Relaxed structures: I4/mmm Ca4Bi2O(001) on Fd-3m Si(100)

5 cells of Ca4Bi2O(001) on 8 of Si(100), with [120] along [001]; the film is strained by +2.9% and +2.9% in the plane and −1.3% along its normal. The learned potential PET-MAD placed the film on the substrate, for up to three pairs of terminations. DFT then relaxed up to 6 Å on each side of the interface, with the rest of the substrate held and the rest of the film rigid, and the same atoms of each slab alone.

The interface (30 Bi, 60 Ca, 16 H, 15 O and 136 Si atoms), relaxed in r2SCAN+rVV10:
257
Lattice="7.6806 7.6806 0 -7.6806 7.6806 0 0 0 60.48" pbc="T T F"
H -1.917 5.5 6.965
H 1.923 5.5 6.965
H -5.758 9.34 6.965
H -1.918 9.34 6.965
H 1.923 9.34 6.965
H 5.763 9.34 6.965
H -1.917 13.18 6.965
H 1.923 13.18 6.965
H -1.926 3.691 8.115
H 1.915 3.691 8.115
H -5.766 7.531 8.115
H -1.926 7.531 8.115
H 1.915 7.531 8.115
H 5.755 7.531 8.115
H -1.926 11.371 8.115
H 1.915 11.371 8.115
Si -1.921 2.223 8.339
Si 1.92 2.223 8.339
Si -5.761 6.063 8.339
Si -1.921 6.063 8.339
Si 1.92 6.063 8.339
Si 5.76 6.063 8.339
Si -1.92 9.904 8.339
Si 1.92 9.904 8.339
Si -0.001 1.895 9.63
Si -3.842 5.736 9.63
Si -0.001 5.736 9.63
Si 3.839 5.736 9.63
Si -3.842 9.576 9.63
Si -0.001 9.576 9.63
Si 3.839 9.576 9.63
Si -0.001 13.416 9.63
Si 0 3.818 10.986
Si -3.84 7.658 10.986
Si 0 7.658 10.986
Si 3.84 7.658 10.986
Si -3.84 11.499 10.986
Si 0 11.499 10.986
Si 3.84 11.498 10.986
Si 0 15.339 10.986
Si -1.92 3.842 12.342
Si 1.92 3.842 12.342
Si -5.761 7.683 12.342
Si -1.921 7.683 12.342
Si 1.92 7.683 12.342
Si 5.76 7.683 12.342
Si -1.92 11.523 12.342
Si 1.92 11.523 12.342
Si -1.92 1.92 13.697
Si 1.92 1.92 13.697
Si -5.76 5.76 13.697
Si -1.92 5.76 13.697
Si 1.92 5.76 13.697
Si 5.76 5.76 13.697
Si -1.92 9.601 13.697
Si 1.92 9.601 13.697
Si 0 1.92 15.055
Si -3.84 5.76 15.055
Si 0 5.76 15.055
Si 3.84 5.76 15.055
Si -3.84 9.601 15.055
Si 0 9.601 15.055
Si 3.84 9.601 15.055
Si 0 13.441 15.055
Si 0 0 16.412
Si -3.84 3.84 16.412
Si 0 3.84 16.412
Si 3.84 3.84 16.412
Si -3.84 7.681 16.412
Si 0 7.681 16.412
Si 3.84 7.681 16.412
Si 0 11.521 16.412
Si -1.92 3.84 17.77
Si 1.92 3.84 17.77
Si -5.76 7.681 17.77
Si -1.92 7.681 17.77
Si 1.92 7.681 17.77
Si 5.76 7.681 17.77
Si -1.92 11.521 17.77
Si 1.92 11.521 17.77
Si -1.92 1.92 19.128
Si 1.92 1.92 19.128
Si -5.76 5.76 19.128
Si -1.92 5.76 19.128
Si 1.92 5.76 19.128
Si 5.76 5.76 19.128
Si -1.92 9.601 19.128
Si 1.92 9.601 19.128
Si 0 1.92 20.486
Si -3.84 5.76 20.486
Si 0 5.76 20.486
Si 3.84 5.76 20.486
Si -3.84 9.601 20.486
Si 0 9.601 20.486
Si 3.84 9.601 20.486
Si 0 13.441 20.486
Si 0 0 21.843
Si -3.84 3.84 21.843
Si 0 3.84 21.843
Si 3.84 3.84 21.843
Si -3.84 7.681 21.843
Si 0 7.681 21.843
Si 3.84 7.681 21.843
Si 0 11.521 21.843
Si -1.92 3.84 23.201
Si 1.92 3.84 23.201
Si -5.76 7.681 23.201
Si -1.92 7.681 23.201
Si 1.92 7.681 23.201
Si 5.76 7.681 23.201
Si -1.92 11.521 23.201
Si 1.92 11.521 23.201
Si -1.92 1.92 24.559
Si 1.92 1.92 24.559
Si -5.76 5.76 24.559
Si -1.92 5.76 24.559
Si 1.92 5.76 24.559
Si 5.76 5.76 24.559
Si -1.92 9.601 24.559
Si 1.92 9.601 24.559
Si 3.837 5.766 25.841
Si -3.838 9.573 25.843
Si -3.833 5.718 25.86
Si 3.821 9.609 25.904
Si -0.003 1.943 25.977
Si -0.005 5.759 25.99
Si 0.016 9.587 25.992
Si 0.002 13.44 25.955
Si -3.814 7.638 27.135
Si -3.826 11.513 27.1
Si 3.836 7.658 27.194
Si 0.007 0.006 27.331
Si -3.844 3.848 27.27
Si -0.005 3.853 27.422
Si 0.002 7.657 27.423
Si 0.001 11.533 27.362
Si -2.023 11.54 28.548
Si 2.062 3.798 28.593
Si 5.694 7.647 28.592
Si -2.036 7.735 28.642
Si -5.652 7.761 28.551
Si 2.025 7.654 28.716
Si 1.966 11.562 28.715
Si -2.009 3.853 28.781
Si -2.562 9.673 29.829
Si 2.86 5.61 29.864
Si 5.237 5.752 29.853
Si -5.125 5.936 29.899
Si 4.946 9.502 29.863
Si -5.019 9.591 29.867
Si 2.541 9.622 29.908
Si -2.618 5.83 29.955
Ca 0.301 2.585 31.516
Ca 1.566 7.587 31.947
Ca 2.972 11.64 32.115
Ca -3.104 8.868 32.431
Bi -1.516 5.762 32.48
Bi -6.005 7.114 32.533
Ca -1.324 13.327 32.463
Bi 2.991 4.412 32.581
Bi 4.898 8.867 32.592
Bi 0.033 10.37 32.688
Ca -2.2 3.447 34.857
Ca 0.806 5.014 34.85
Ca -3.786 6.477 34.881
Ca 3.863 6.563 34.876
Ca -0.678 8.111 34.883
Ca 7.029 8.099 34.899
O -3.055 8.874 34.915
Ca -5.37 9.649 34.909
Ca 2.359 9.61 34.94
Ca -2.24 11.149 34.934
Ca 0.874 12.612 34.943
O -1.469 13.462 34.925
O 1.589 7.329 35.054
O 3.161 11.876 35.05
O 0.08 2.694 35.155
Bi 3.138 4.235 37.123
Bi -1.471 5.771 37.123
Bi -6.079 7.307 37.123
Bi 4.674 8.843 37.123
Bi 0.065 10.379 37.123
Ca 0.063 2.696 37.465
Ca 1.599 7.304 37.465
Ca -3.009 8.841 37.465
Ca 3.135 11.913 37.465
Ca -1.473 13.449 37.465
Ca 3.134 4.233 40.35
Ca -1.474 5.769 40.35
Ca -6.082 7.305 40.35
Ca 4.67 8.841 40.35
Ca 0.062 10.378 40.35
Bi 0.063 2.697 40.692
Bi 1.599 7.305 40.692
Bi -3.009 8.841 40.692
Bi 3.135 11.914 40.692
Bi -1.473 13.45 40.692
Ca -2.24 3.464 42.971
O 3.135 4.234 42.971
Ca 0.83 5.001 42.973
O -1.474 5.77 42.971
Ca -3.778 6.537 42.973
Ca 3.905 6.536 42.971
O -6.082 7.306 42.971
Ca -0.704 8.072 42.971
Ca 6.975 8.073 42.973
O 4.671 8.842 42.971
Ca -5.312 9.608 42.971
Ca 2.366 9.609 42.973
O 0.062 10.378 42.971
Ca -2.242 11.145 42.973
Ca 0.832 12.681 42.971
Bi 0.065 2.699 45.251
Bi 1.601 7.307 45.251
Bi -3.007 8.843 45.251
Bi 3.138 11.915 45.251
Bi -1.471 13.451 45.251
Ca 3.135 4.232 45.594
Ca -1.473 5.768 45.594
Ca -6.081 7.304 45.594
Ca 4.671 8.841 45.594
Ca 0.063 10.377 45.594
Ca 0.062 2.697 48.479
Ca 1.598 7.305 48.479
Ca -3.01 8.841 48.479
Ca 3.134 11.914 48.479
Ca -1.474 13.45 48.479
Bi 3.135 4.233 48.821
Bi -1.473 5.769 48.821
Bi -6.081 7.305 48.821
Bi 4.671 8.841 48.821
Bi 0.063 10.377 48.821
Ca -2.244 3.466 51.1
Ca 0.829 5.001 51.099
Ca -3.779 6.537 51.099
Ca 3.901 6.538 51.1
Ca -0.708 8.074 51.1
Ca 6.973 8.073 51.099
Ca -5.316 9.61 51.1
Ca 2.365 9.61 51.099
Ca -2.243 11.146 51.099
Ca 0.828 12.683 51.1
O 0.06 2.696 51.152
O 1.596 7.304 51.152
O -3.012 8.84 51.152
O 3.132 11.913 51.152
O -1.476 13.449 51.152
Bi 3.132 4.235 53.441
Bi -1.477 5.771 53.441
Bi -6.085 7.307 53.441
Bi 4.668 8.843 53.441
Bi 0.059 10.379 53.441
Ca 0.061 2.697 53.563
Ca 1.597 7.306 53.563
Ca -3.011 8.842 53.563
Ca 3.133 11.914 53.563
Ca -1.475 13.45 53.563

The strained slab of I4/mmm Ca4Bi2O(001) alone (30 Bi, 60 Ca and 15 O atoms), relaxed in r2SCAN+rVV10:
105
Lattice="7.6806 7.6806 0 -7.6806 7.6806 0 0 0 34.56" pbc="T T F"
Ca 0.038 2.644 6.678
Ca 1.574 7.253 6.678
Ca -3.034 8.789 6.678
Ca 3.11 11.861 6.678
Ca -1.498 13.397 6.678
Bi 3.11 4.181 6.829
Bi -1.498 5.717 6.829
Bi -6.106 7.253 6.829
Bi 4.646 8.789 6.829
Bi 0.038 10.325 6.829
O 0.038 2.645 9.102
Ca -2.266 3.413 9.145
Ca 0.806 4.948 9.145
Ca -3.802 6.484 9.145
Ca 3.878 6.485 9.145
O 1.574 7.253 9.102
Ca -0.73 8.021 9.145
Ca 6.951 8.02 9.145
O -3.034 8.789 9.102
Ca -5.338 9.557 9.145
Ca 2.342 9.556 9.145
Ca -2.266 11.093 9.145
O 3.111 11.861 9.102
Ca 0.806 12.63 9.145
O -1.498 13.398 9.102
Bi 3.112 4.182 11.431
Bi -1.496 5.718 11.431
Bi -6.104 7.254 11.431
Bi 4.648 8.79 11.431
Bi 0.04 10.326 11.431
Ca 0.038 2.643 11.773
Ca 1.574 7.251 11.773
Ca -3.035 8.787 11.773
Ca 3.11 11.86 11.773
Ca -1.498 13.396 11.773
Ca 3.109 4.18 14.658
Ca -1.499 5.716 14.658
Ca -6.108 7.252 14.658
Ca 4.645 8.788 14.658
Ca 0.037 10.324 14.658
Bi 0.038 2.644 15
Bi 1.574 7.252 15
Bi -3.034 8.788 15
Bi 3.11 11.86 15
Bi -1.498 13.397 15
Ca -2.265 3.411 17.278
O 3.109 4.181 17.279
Ca 0.805 4.948 17.281
O -1.499 5.717 17.279
Ca -3.804 6.484 17.281
Ca 3.879 6.483 17.278
O -6.107 7.253 17.279
Ca -0.729 8.019 17.278
Ca 6.949 8.02 17.281
O 4.645 8.789 17.279
Ca -5.337 9.555 17.278
Ca 2.341 9.556 17.281
O 0.037 10.325 17.279
Ca -2.268 11.092 17.281
Ca 0.807 12.627 17.278
Bi 0.04 2.646 19.559
Bi 1.576 7.254 19.559
Bi -3.032 8.79 19.559
Bi 3.112 11.862 19.559
Bi -1.496 13.398 19.559
Ca 3.11 4.179 19.902
Ca -1.498 5.715 19.902
Ca -6.107 7.251 19.902
Ca 4.646 8.787 19.902
Ca 0.038 10.323 19.902
Ca 0.037 2.644 22.786
Ca 1.573 7.252 22.786
Ca -3.035 8.788 22.786
Ca 3.109 11.861 22.786
Ca -1.499 13.397 22.786
Bi 3.11 4.18 23.128
Bi -1.498 5.716 23.128
Bi -6.107 7.252 23.128
Bi 4.646 8.788 23.128
Bi 0.038 10.324 23.128
Ca -2.269 3.413 25.408
Ca 0.804 4.948 25.407
Ca -3.805 6.484 25.407
Ca 3.875 6.485 25.408
Ca -0.733 8.021 25.408
Ca 6.948 8.02 25.407
Ca -5.341 9.557 25.408
Ca 2.34 9.556 25.407
Ca -2.269 11.092 25.407
Ca 0.803 12.63 25.408
O 0.035 2.643 25.46
O 1.571 7.251 25.46
O -3.038 8.787 25.46
O 3.107 11.86 25.46
O -1.502 13.396 25.46
Bi 3.106 4.181 27.749
Bi -1.502 5.718 27.749
Bi -6.111 7.254 27.749
Bi 4.642 8.79 27.749
Bi 0.034 10.326 27.749
Ca 0.035 2.644 27.871
Ca 1.572 7.253 27.871
Ca -3.037 8.789 27.871
Ca 3.108 11.861 27.871
Ca -1.501 13.397 27.871
